Relaxed structures from a DFT study of these cases:
- interstitial Cl in TiN (Fm-3m)
- a neutral N vacancy in TiN (Fm-3m)
- Cl trapped at a vacancy of N in TiN (Fm-3m)
- a neutral Ti vacancy in TiN (Fm-3m)
- Cl trapped at a vacancy of Ti in TiN (Fm-3m)
- Cl migration by the interstitial mechanism in TiN (Fm-3m); at rest Cl takes a site of N and pushes that atom out

They can include metastable forms, forms that only their symmetry keeps from distorting, and reference structures, such as a clean host or a free molecule. Many lattices were held, and may come from another functional. Learned potentials proposed many of the starting structures, and made any amorphous part.

A supercell (1 Cl, 64 N and 64 Ti atoms), relaxed in r2SCAN:
129
Lattice="0 8.4819 8.4819 8.4819 0 8.4819 8.4819 8.4819 0" pbc="T T T"
Ti 6.358 4.267 2.123
Ti 8.457 6.345 2.111
N 6.355 6.363 2.121
Ti 6.352 8.458 2.129
N 8.482 8.473 2.122
Cl 2.121 2.047 2.195
N 4.252 4.245 2.16
N 4.242 2.119 4.25
N 6.367 4.242 4.245
N 8.478 6.358 4.234
N 6.361 8.48 4.242
Ti 8.477 8.491 4.232
N 8.48 10.602 4.25
Ti 6.372 2.111 4.264
N 2.12 4.233 4.309
Ti 4.258 4.232 4.267
Ti 2.119 6.414 4.306
N 4.248 6.371 4.253
Ti 6.361 6.369 4.256
N 10.603 8.472 4.251
Ti 6.351 10.595 4.263
Ti 8.464 12.714 4.264
Ti 10.6 10.574 4.519
N 8.479 4.244 6.328
N 10.603 6.407 6.316
Ti 2.123 8.416 6.309
Ti 4.267 2.13 6.378
N 6.368 2.119 6.359
Ti 8.472 2.135 6.359
N 4.255 4.241 6.38
Ti 2.12 4.266 6.378
Ti 6.377 4.255 6.363
N 2.121 6.346 6.376
Ti 4.263 6.349 6.376
N 6.37 6.36 6.361
Ti 8.485 6.359 6.36
Ti 12.72 6.362 6.363
N 4.248 8.47 6.352
Ti 6.359 8.465 6.353
N 8.477 8.488 6.363
Ti 10.601 8.489 6.361
N 12.728 8.488 6.364
N 6.356 10.601 6.36
Ti 8.46 10.612 6.38
N 8.47 12.724 6.38
Ti 8.461 14.829 6.373
N 10.605 10.625 6.458
N 10.603 4.662 8.06
Ti 6.366 2.118 8.455
N 8.471 2.081 8.477
N 6.41 4.242 8.482
Ti 8.574 4.223 8.503
Ti 12.63 4.219 8.499
Ti 2.122 6.344 8.456
N 4.254 6.343 8.481
Ti 6.379 6.36 8.469
N 8.478 6.391 8.476
N 12.727 6.395 8.478
Ti 14.828 6.36 8.468
Ti 10.599 6.575 8.469
N 2.123 8.414 8.489
Ti 4.26 8.459 8.49
N 6.365 8.478 8.48
Ti 8.466 8.518 8.489
Ti 12.74 8.521 8.49
N 14.839 8.477 8.48
N 10.607 8.575 8.491
N 4.255 10.564 8.477
Ti 6.362 10.597 8.456
N 8.477 10.619 8.488
Ti 10.6 10.599 8.465
N 12.729 10.618 8.488
N 6.313 12.723 8.48
Ti 8.477 12.716 8.489
N 10.603 12.721 8.484
Ti 12.729 12.715 8.488
N 8.469 14.824 8.481
Ti 8.466 16.938 8.49
N 10.602 3.712 9.012
N 8.469 4.246 10.64
Ti 6.362 4.266 10.608
Ti 4.264 6.343 10.592
N 6.368 6.362 10.603
Ti 8.474 6.37 10.592
N 10.603 6.439 10.604
Ti 12.733 6.363 10.588
N 4.243 8.473 10.602
Ti 6.374 8.46 10.609
N 8.484 8.492 10.607
Ti 10.601 8.485 10.618
N 12.721 8.493 10.604
Ti 4.483 10.612 10.597
N 6.433 10.605 10.601
Ti 8.448 10.606 10.593
N 10.603 10.61 10.594
Ti 12.757 10.612 10.598
N 14.773 10.604 10.6
Ti 16.722 10.607 10.592
N 8.477 12.716 10.586
Ti 10.605 12.74 10.605
N 12.728 12.717 10.585
N 10.601 14.747 10.579
Ti 10.605 16.686 10.63
Ti 10.605 4.497 10.816
N 10.599 12.714 12.63
N 8.476 6.37 12.735
Ti 4.247 8.491 12.713
N 6.363 8.481 12.724
Ti 8.473 8.491 12.718
N 10.603 8.495 12.709
Ti 12.733 8.487 12.714
N 8.485 10.601 12.712
Ti 10.605 10.586 12.719
N 12.722 10.598 12.712
Ti 8.466 12.714 12.684
Ti 12.74 12.714 12.687
N 14.841 12.724 12.727
Ti 10.604 14.844 12.715
N 12.729 14.841 12.717
Ti 14.847 14.851 12.739
Ti 10.608 12.736 14.629
N 8.476 8.47 14.834
N 10.602 10.6 14.766
Ti 12.732 10.612 14.835
N 12.728 12.728 14.813
Ti 14.827 12.736 14.845
N 14.836 14.844 14.844
Ti 14.844 16.947 14.835
Ti 10.6 10.389 16.707

A supercell (1 Cl, 64 N and 64 Ti atoms), relaxed in r2SCAN:
129
Lattice="0 8.4819 8.4819 8.4819 0 8.4819 8.4819 8.4819 0" pbc="T T T"
Ti 2.125 1.844 0.319
Ti 6.344 4.249 2.118
N 6.347 6.357 2.117
Ti 6.352 8.465 2.128
N 8.47 8.459 2.13
Ti 8.456 10.592 2.149
N 4.242 4.229 2.154
N 2.12 2.056 2.267
Ti 2.114 4.264 2.331
Ti 4.252 0.006 4.248
N 6.356 4.242 4.236
N 4.241 6.363 4.242
Ti 6.352 6.369 4.225
N 8.47 6.37 4.219
N 6.357 8.48 4.24
Ti 8.469 8.487 4.247
N 4.241 2.119 4.262
N 2.12 4.232 4.329
Ti 4.253 4.237 4.276
Ti 4.242 8.491 4.251
N 10.603 8.496 4.256
N 8.479 10.603 4.261
Ti 10.598 10.58 4.264
Ti 8.466 12.718 4.275
Ti 10.607 4.559 6.086
N 8.475 4.256 6.316
N 10.601 6.507 6.298
Ti 2.117 8.256 6.338
Ti 10.598 8.505 6.34
Ti 4.278 2.13 6.372
N 6.292 2.125 6.367
Ti 8.24 2.124 6.365
N 4.244 4.24 6.373
Ti 2.122 4.256 6.362
Ti 6.358 4.267 6.355
N 2.119 6.299 6.368
Ti 4.267 6.348 6.37
N 6.363 6.363 6.357
Ti 8.455 6.39 6.351
N 4.237 8.48 6.361
Ti 6.366 8.462 6.355
N 8.479 8.501 6.363
N 12.722 8.502 6.361
Ti 4.482 10.608 6.368
N 6.429 10.606 6.366
Ti 8.444 10.608 6.368
N 10.602 10.619 6.379
N 8.479 12.723 6.376
N 10.601 4.693 7.997
N 8.475 2.075 8.498
Ti 4.255 4.23 8.472
N 6.413 4.239 8.48
Ti 8.549 4.235 8.476
Ti 12.65 4.23 8.473
N 4.254 6.338 8.478
Ti 6.38 6.36 8.491
N 8.478 6.392 8.472
N 12.723 6.394 8.471
Ti 14.825 6.358 8.491
Ti 10.595 6.571 8.506
N 2.118 8.356 8.484
Ti 4.261 8.448 8.479
N 6.365 8.477 8.484
Ti 8.466 8.516 8.478
Ti 12.735 8.516 8.478
N 14.837 8.476 8.484
N 10.602 8.569 8.474
N 4.246 10.557 8.497
Ti 6.359 10.594 8.509
N 8.479 10.616 8.483
Ti 10.604 10.602 8.498
N 12.726 10.614 8.482
Ti 14.841 10.596 8.509
N 6.311 12.719 8.48
Ti 8.468 12.712 8.472
N 10.6 12.714 8.474
N 8.466 14.818 8.479
Ti 10.602 14.822 8.498
Ti 8.46 16.93 8.48
N 10.603 3.755 8.934
N 10.601 10.608 10.54
Ti 6.38 4.249 10.602
N 8.478 4.231 10.633
Ti 4.26 6.347 10.589
Ti 8.491 6.345 10.587
N 10.6 6.347 10.588
Ti 12.711 6.343 10.585
N 6.374 6.358 10.6
N 4.252 8.459 10.614
Ti 6.366 8.466 10.611
N 8.479 8.483 10.604
Ti 10.603 8.47 10.61
N 12.723 8.483 10.605
Ti 4.268 10.59 10.629
N 6.359 10.598 10.605
Ti 8.451 10.611 10.593
Ti 12.749 10.61 10.59
N 14.845 10.597 10.605
N 8.466 12.719 10.578
Ti 10.602 12.738 10.582
N 12.736 12.718 10.58
Ti 8.46 14.825 10.585
N 10.6 14.81 10.57
Ti 10.604 16.878 10.651
Ti 10.599 10.578 12.498
N 10.6 12.724 12.598
Ti 10.603 14.891 12.638
Ti 6.367 6.369 12.708
N 8.479 6.362 12.725
Ti 10.603 6.368 12.712
N 6.36 8.48 12.722
Ti 8.479 8.493 12.735
N 10.603 8.489 12.73
Ti 6.36 10.596 12.703
N 8.485 10.604 12.723
N 12.719 10.602 12.722
Ti 14.848 10.596 12.704
Ti 8.46 12.72 12.69
Ti 12.743 12.719 12.691
N 14.848 12.724 12.718
N 12.733 14.854 12.701
N 8.485 8.482 14.846
N 12.728 12.737 14.8
Ti 14.84 12.749 14.836
N 14.841 14.845 14.84
Ti 12.75 14.869 14.832
Ti 14.841 16.943 14.838
Cl 10.602 10.695 14.937
Ti 16.933 14.834 14.853

A supercell (1 Cl, 64 N and 64 Ti atoms), relaxed in r2SCAN:
129
Lattice="0 8.4819 8.4819 8.4819 0 8.4819 8.4819 8.4819 0" pbc="T T T"
Ti 4.237 4.234 0.01
Cl 2.126 2.124 2.112
N 4.243 4.231 2.119
Ti 6.37 4.264 2.111
Ti 4.252 6.361 2.13
N 6.353 6.358 2.114
Ti 8.465 6.365 2.132
N 8.499 8.477 2.12
N 11.048 8.507 3.736
N 4.285 2.128 4.241
N 2.119 4.186 4.241
Ti 4.233 4.221 4.228
N 6.368 4.243 4.242
Ti 6.332 6.337 4.249
N 4.228 6.354 4.24
N 8.446 6.357 4.244
N 6.261 8.478 4.248
Ti 8.255 8.495 4.21
Ti 8.492 12.695 4.234
Ti 6.403 2.143 4.271
Ti 2.118 6.356 4.26
Ti 10.606 6.458 4.257
N 8.449 10.603 4.25
Ti 10.616 10.512 4.508
N 10.129 8.48 4.718
Ti 8.476 2.128 6.348
Ti 10.601 4.274 6.349
N 2.12 6.354 6.335
Ti 4.243 6.353 6.346
Ti 12.721 6.376 6.35
Ti 2.125 8.462 6.345
N 4.227 8.48 6.343
N 6.371 2.122 6.365
N 4.246 4.232 6.363
N 8.48 4.25 6.358
Ti 2.121 4.258 6.374
Ti 6.366 4.252 6.368
N 6.353 6.357 6.361
Ti 8.467 6.372 6.364
N 10.597 6.355 6.394
Ti 6.327 8.469 6.387
N 8.418 8.481 6.423
N 12.722 8.479 6.359
N 6.349 10.605 6.362
Ti 8.448 10.59 6.387
Ti 12.737 10.586 6.363
N 8.481 12.716 6.363
N 10.597 10.603 6.471
Ti 10.632 8.447 6.589
Ti 2.122 6.313 8.406
N 2.126 8.482 8.376
Ti 4.261 8.486 8.45
Ti 8.472 0.003 8.47
Ti 6.357 2.132 8.457
N 8.482 2.117 8.479
N 6.361 4.238 8.48
Ti 8.488 4.229 8.49
N 10.604 4.241 8.479
N 4.248 6.349 8.463
Ti 6.36 6.338 8.467
Ti 10.605 6.346 8.499
N 8.479 6.358 8.489
N 12.731 6.363 8.488
N 6.364 8.478 8.478
Ti 8.465 8.486 8.518
Ti 12.732 8.489 8.501
N 14.84 8.477 8.478
N 4.24 10.602 8.475
Ti 6.371 10.621 8.463
N 8.484 10.606 8.496
Ti 10.604 10.628 8.497
N 12.723 10.602 8.495
N 6.364 12.725 8.479
Ti 8.483 12.718 8.488
N 10.603 12.711 8.486
Ti 12.723 12.71 8.488
Ti 6.364 14.828 8.467
N 8.474 14.832 8.464
N 10.597 8.491 8.581
Ti 10.589 16.691 10.352
N 4.311 8.472 10.535
N 8.483 4.226 10.602
Ti 6.35 4.256 10.596
Ti 10.607 4.478 10.594
Ti 4.277 6.352 10.594
N 6.374 6.355 10.599
Ti 8.473 6.362 10.614
N 10.605 6.434 10.622
Ti 6.406 8.453 10.574
N 8.502 8.485 10.617
Ti 10.594 8.456 10.603
N 12.71 8.487 10.611
Ti 14.825 8.456 10.584
Ti 4.503 10.586 10.601
N 6.452 10.601 10.605
Ti 8.468 10.608 10.606
N 10.604 10.611 10.616
Ti 12.742 10.613 10.613
N 14.758 10.601 10.599
Ti 16.711 10.581 10.612
N 8.487 12.726 10.604
Ti 10.604 12.748 10.608
N 12.72 12.724 10.6
N 10.608 14.76 10.567
N 8.494 6.352 12.724
Ti 4.448 8.497 12.727
N 6.454 8.479 12.715
Ti 8.484 8.489 12.709
N 10.602 8.486 12.718
Ti 12.718 8.489 12.723
N 8.504 10.613 12.717
Ti 10.604 10.619 12.741
N 12.7 10.612 12.719
Ti 14.798 10.627 12.742
Ti 8.495 12.73 12.717
Ti 12.715 12.731 12.716
N 14.842 12.724 12.724
N 10.604 12.782 12.72
N 12.754 14.842 12.715
Ti 14.872 14.82 12.736
Ti 8.481 6.351 14.826
N 8.485 8.48 14.827
N 10.603 10.608 14.755
Ti 12.732 10.609 14.825
N 12.725 12.734 14.841
Ti 14.847 12.738 14.85
N 14.85 14.842 14.845
Ti 14.852 16.95 14.856
Ti 10.597 10.625 16.704

A supercell (1 Cl, 63 N and 64 Ti atoms), relaxed in r2SCAN:
128
Lattice="0 8.4819 8.4819 8.4819 0 8.4819 8.4819 8.4819 0" pbc="T T T"
Ti 0.007 0.006 0.007
Ti 4.233 4.233 0.006
Cl 2.12 2.12 2.121
N 4.24 4.239 2.119
Ti 6.368 4.263 2.119
Ti 4.263 6.367 2.119
N 6.361 6.361 2.121
Ti 8.458 6.354 2.122
Ti 6.354 8.459 2.122
N 8.482 8.482 2.122
Ti 4.233 0.006 4.234
N 4.24 2.119 4.24
Ti 0.006 4.233 4.234
N 2.119 4.24 4.24
Ti 4.234 4.234 4.235
N 6.366 4.243 4.244
N 4.243 6.366 4.244
N 8.479 6.357 4.243
N 6.357 8.479 4.243
Ti 8.489 8.489 4.235
N 10.602 8.481 4.242
N 8.481 10.602 4.242
Ti 6.368 2.118 4.264
Ti 10.602 6.35 4.262
Ti 2.119 6.368 4.264
Ti 6.361 6.362 4.253
Ti 6.349 10.602 4.262
Ti 10.605 10.604 4.491
Ti 4.264 2.119 6.369
N 6.361 2.12 6.362
Ti 8.458 2.122 6.355
N 4.243 4.243 6.367
N 8.479 4.242 6.358
Ti 2.119 4.264 6.369
Ti 6.361 4.253 6.362
Ti 10.602 4.262 6.35
N 2.12 6.361 6.362
Ti 4.253 6.361 6.362
N 6.361 6.361 6.362
Ti 8.469 6.359 6.36
N 10.602 6.361 6.362
Ti 2.122 8.459 6.355
N 4.242 8.479 6.358
Ti 6.36 8.47 6.36
N 8.479 8.479 6.364
Ti 10.602 8.461 6.373
N 12.725 8.48 6.365
Ti 4.262 10.602 6.35
N 6.361 10.602 6.362
Ti 8.46 10.602 6.373
N 10.603 10.603 6.442
N 8.48 12.725 6.365
Ti 6.354 2.121 8.46
N 8.482 2.121 8.483
N 6.357 4.242 8.48
Ti 8.489 4.234 8.489
N 10.602 4.241 8.482
Ti 2.122 6.355 8.46
N 4.242 6.357 8.48
Ti 6.359 6.36 8.471
N 8.479 6.363 8.48
Ti 10.602 6.373 8.462
N 12.725 6.365 8.48
N 2.121 8.482 8.484
Ti 4.234 8.489 8.489
N 6.363 8.479 8.48
Ti 8.489 8.488 8.488
N 10.604 8.485 8.486
Ti 12.715 8.489 8.489
N 14.838 8.479 8.48
N 4.241 10.602 8.482
Ti 6.373 10.601 8.462
N 8.485 10.604 8.486
Ti 10.599 10.599 8.46
N 12.718 10.602 8.487
N 6.365 12.725 8.48
Ti 8.489 12.716 8.49
N 10.602 12.718 8.486
Ti 12.714 12.715 8.489
N 8.479 14.838 8.48
N 8.481 4.241 10.602
Ti 6.35 4.261 10.603
Ti 10.604 4.491 10.605
Ti 4.262 6.349 10.602
N 6.361 6.361 10.603
Ti 8.461 6.372 10.603
N 10.603 6.441 10.603
N 4.241 8.481 10.603
Ti 6.373 8.461 10.603
N 8.485 8.485 10.605
Ti 10.599 8.459 10.6
N 12.718 8.486 10.603
Ti 4.491 10.604 10.605
N 6.441 10.603 10.603
Ti 8.459 10.599 10.6
N 10.602 10.602 10.603
Ti 12.745 10.605 10.606
N 14.763 10.602 10.602
Ti 16.713 10.6 10.6
N 8.486 12.718 10.603
Ti 10.605 12.745 10.606
N 12.719 12.719 10.601
N 10.601 14.763 10.602
Ti 10.599 16.714 10.6
N 8.48 6.365 12.725
N 6.365 8.48 12.725
Ti 8.489 8.489 12.717
N 10.602 8.486 12.719
Ti 12.714 8.488 12.716
N 8.486 10.602 12.719
Ti 10.605 10.605 12.745
N 12.719 10.6 12.72
Ti 8.488 12.715 12.716
N 10.6 12.719 12.72
Ti 12.715 12.716 12.717
N 14.841 12.725 12.725
N 12.725 14.841 12.725
Ti 14.844 14.845 12.735
N 8.479 8.479 14.839
N 10.601 10.601 14.764
N 12.725 12.725 14.842
Ti 14.844 12.734 14.845
Ti 12.735 14.844 14.845
N 14.843 14.843 14.844
Ti 16.951 14.842 14.843
Ti 14.842 16.951 14.843
Ti 10.6 10.6 16.714
Ti 14.842 14.843 16.952

A supercell (1 Cl, 64 N and 63 Ti atoms), relaxed in r2SCAN:
128
Lattice="0 8.4819 8.4819 8.4819 0 8.4819 8.4819 8.4819 0" pbc="T T T"
Ti 2.138 0.029 2.14
N 2.123 2.131 2.123
Ti 4.246 2.129 2.116
Ti 2.126 4.242 2.128
N 4.249 4.244 2.119
N 6.375 6.379 2.105
N 8.482 8.558 2.351
Ti 4.24 0.004 4.241
N 4.241 2.122 4.242
Ti 6.364 2.133 4.233
N 2.118 4.244 4.249
Ti 4.24 4.244 4.241
N 6.363 4.245 4.234
N 4.24 6.367 4.242
Ti 6.374 6.356 4.232
N 8.481 6.36 4.21
Ti 10.585 6.358 4.234
N 6.357 8.484 4.247
N 10.606 8.483 4.247
Ti 10.597 10.611 4.247
Ti 8.482 8.484 4.319
N 8.481 10.61 4.252
Ti 8.481 12.724 4.255
Ti 6.344 0.032 6.344
Ti 6.342 8.47 6.344
Ti 10.617 8.468 6.345
N 8.481 12.686 6.343
Ti 4.232 2.132 6.365
N 6.357 2.132 6.358
Ti 8.482 2.104 6.392
N 4.234 4.245 6.364
Ti 6.354 4.236 6.355
N 8.48 4.238 6.356
Ti 8.481 6.341 6.378
N 2.103 6.378 6.376
Ti 4.231 6.356 6.375
N 6.359 6.351 6.36
N 10.605 6.352 6.359
Ti 12.732 6.355 6.377
N 8.481 8.445 6.387
N 4.245 8.484 6.358
N 12.716 8.485 6.357
Ti 8.481 10.548 6.361
N 6.362 10.595 6.363
N 10.601 10.594 6.362
Ti 6.379 12.72 6.381
Ti 10.586 12.72 6.376
Ti 8.479 14.981 6.514
Ti 6.39 2.104 8.483
Ti 10.568 2.103 8.481
N 8.481 2.212 8.483
N 6.355 4.238 8.482
N 10.608 4.236 8.482
Ti 8.482 4.275 8.483
Ti 6.377 6.342 8.482
N 8.481 6.347 8.482
Ti 10.585 6.342 8.481
N 4.209 6.36 8.482
N 12.753 6.36 8.483
N 6.386 8.445 8.482
Ti 8.482 8.443 8.483
N 10.574 8.444 8.483
Ti 4.317 8.483 8.484
Ti 12.644 8.488 8.481
N 2.349 8.557 8.483
N 14.614 8.555 8.482
Ti 6.361 10.548 8.482
N 8.479 10.454 8.481
Ti 10.605 10.55 8.482
N 4.251 10.609 8.482
N 12.713 10.608 8.482
Ti 8.492 12.45 8.485
Ti 4.253 12.724 8.482
N 6.342 12.685 8.481
N 10.619 12.689 8.483
Ti 12.703 12.721 8.482
N 8.471 14.265 8.479
Ti 6.51 14.983 8.481
Ti 10.446 14.977 8.483
Cl 8.483 16.428 8.485
Ti 8.48 14.978 10.449
Ti 8.48 2.103 10.569
N 8.48 4.236 10.609
Ti 8.48 6.342 10.586
Ti 4.232 6.358 10.586
N 6.358 6.352 10.607
N 10.603 6.352 10.604
Ti 12.731 6.358 10.59
N 8.482 8.444 10.575
N 4.245 8.483 10.607
Ti 6.344 8.469 10.618
Ti 10.619 8.466 10.621
N 12.715 8.484 10.606
Ti 14.823 8.512 10.622
N 6.361 10.595 10.601
Ti 8.481 10.551 10.605
N 10.599 10.593 10.6
Ti 12.717 10.612 10.601
N 14.84 10.614 10.606
Ti 6.378 12.72 10.584
N 8.482 12.688 10.62
Ti 10.587 12.723 10.589
N 12.714 12.725 10.602
Ti 14.835 12.723 10.607
N 10.588 14.861 10.589
Ti 8.479 8.488 12.646
Ti 6.376 6.355 12.733
Ti 10.588 6.359 12.731
N 6.356 8.485 12.717
N 10.604 8.484 12.716
Ti 12.722 8.484 12.723
N 8.481 10.608 12.714
Ti 10.6 10.612 12.718
N 12.721 10.603 12.723
Ti 14.844 10.614 12.731
Ti 8.481 12.72 12.706
N 10.601 12.725 12.715
Ti 12.723 12.728 12.725
N 14.844 12.725 12.73
N 12.721 14.849 12.722
N 8.481 6.359 12.755
N 8.48 8.555 14.615
Ti 10.62 8.512 14.824
N 10.605 10.614 14.841
Ti 12.73 10.614 14.846
Ti 10.606 12.722 14.836
N 12.729 12.725 14.845
N 14.855 14.861 14.857

A supercell (1 Cl, 64 N and 63 Ti atoms), relaxed in r2SCAN:
128
Lattice="0 8.4819 8.4819 8.4819 0 8.4819 8.4819 8.4819 0" pbc="T T T"
Ti 4.236 4.244 0.006
Ti 0.004 2.076 2.076
N 2.126 2.132 2.131
Ti 2.123 4.247 2.127
N 4.239 4.243 2.122
Ti 6.353 4.226 2.126
Ti 4.234 6.36 2.13
N 6.348 6.354 2.131
Ti 8.466 6.369 2.134
Ti 6.403 8.476 2.078
Ti 10.589 8.496 2.14
N 8.485 8.48 2.218
Ti 4.236 0.007 4.243
Ti 2.124 2.127 4.247
N 4.239 2.122 4.242
Ti 6.353 2.126 4.226
N 2.115 4.249 4.248
Ti 4.24 4.239 4.239
N 6.36 4.243 4.243
Ti 8.475 4.239 4.238
N 4.233 6.367 4.249
Ti 6.352 6.357 4.244
N 8.479 6.36 4.245
N 6.362 8.48 4.233
N 10.603 8.483 4.245
N 8.482 10.602 4.232
Ti 8.476 8.487 4.284
Ti 6.382 8.477 6.346
Ti 10.612 8.486 6.347
Ti 4.234 2.131 6.36
N 6.348 2.131 6.353
Ti 8.466 2.135 6.369
N 4.233 4.249 6.367
Ti 6.352 4.244 6.357
N 8.479 4.245 6.359
N 2.099 6.379 6.379
Ti 4.228 6.373 6.373
N 6.358 6.36 6.36
Ti 8.477 6.352 6.352
N 10.602 6.36 6.36
N 4.227 8.485 6.354
N 8.493 8.469 6.367
N 12.717 8.484 6.359
Ti 14.825 8.497 6.373
Ti 4.242 10.596 6.362
N 6.365 10.599 6.351
Ti 8.485 10.577 6.35
N 10.602 10.606 6.36
Ti 6.37 12.724 6.362
N 8.478 12.736 6.354
Ti 10.587 12.734 6.376
Cl 0.428 8.061 8.061
Ti 6.402 2.078 8.475
Ti 10.59 2.14 8.495
N 8.486 2.218 8.479
N 6.362 4.233 8.48
N 10.603 4.245 8.482
Ti 8.476 4.285 8.487
Ti 6.381 6.347 8.477
Ti 10.612 6.348 8.486
N 4.227 6.354 8.485
N 8.493 6.367 8.469
N 12.717 6.36 8.484
Ti 14.825 6.374 8.496
Ti 4.366 8.469 8.469
N 6.417 8.471 8.471
Ti 8.494 8.471 8.471
N 10.595 8.47 8.47
Ti 12.679 8.487 8.486
N 14.746 8.479 8.478
N 8.492 10.543 8.469
N 4.277 10.626 8.482
Ti 6.376 10.588 8.471
Ti 10.615 10.582 8.475
N 12.729 10.6 8.479
Ti 8.494 12.595 8.476
N 6.337 12.686 8.482
N 10.607 12.736 8.485
Ti 12.73 12.715 8.489
Ti 10.517 14.924 8.517
N 2.503 8.624 8.623
N 8.342 14.463 8.612
N 8.492 8.469 10.543
Ti 6.362 4.238 10.601
N 8.482 4.233 10.602
Ti 4.242 6.362 10.596
N 6.365 6.351 10.599
Ti 8.485 6.351 10.577
N 10.602 6.361 10.606
N 4.276 8.482 10.625
Ti 6.376 8.472 10.588
Ti 10.615 8.476 10.582
N 12.729 8.48 10.6
Ti 4.252 10.606 10.605
N 6.366 10.595 10.595
Ti 8.492 10.591 10.59
N 10.613 10.597 10.597
Ti 12.728 10.6 10.6
N 14.85 10.596 10.595
N 8.481 12.69 10.622
Ti 10.604 12.724 10.594
N 12.724 12.72 10.6
N 10.594 14.851 10.608
Ti 8.493 8.476 12.594
Ti 6.37 6.362 12.723
N 8.477 6.354 12.736
Ti 10.587 6.376 12.734
N 6.338 8.482 12.686
N 10.607 8.485 12.736
Ti 12.73 8.489 12.715
N 8.481 10.622 12.689
Ti 10.604 10.595 12.724
N 12.724 10.6 12.72
Ti 14.843 10.601 12.72
N 10.603 12.721 12.72
Ti 12.732 12.714 12.714
N 14.844 12.72 12.719
Ti 16.954 12.716 12.716
Ti 10.602 14.841 12.712
N 12.724 14.843 12.72
N 8.343 8.611 14.463
Ti 10.602 12.713 14.841
N 12.724 12.72 14.843
Ti 12.731 14.839 14.839
Ti 10.517 8.517 14.923
N 10.594 10.609 14.851
N 14.836 14.851 14.851
Ti 16.925 14.934 14.934
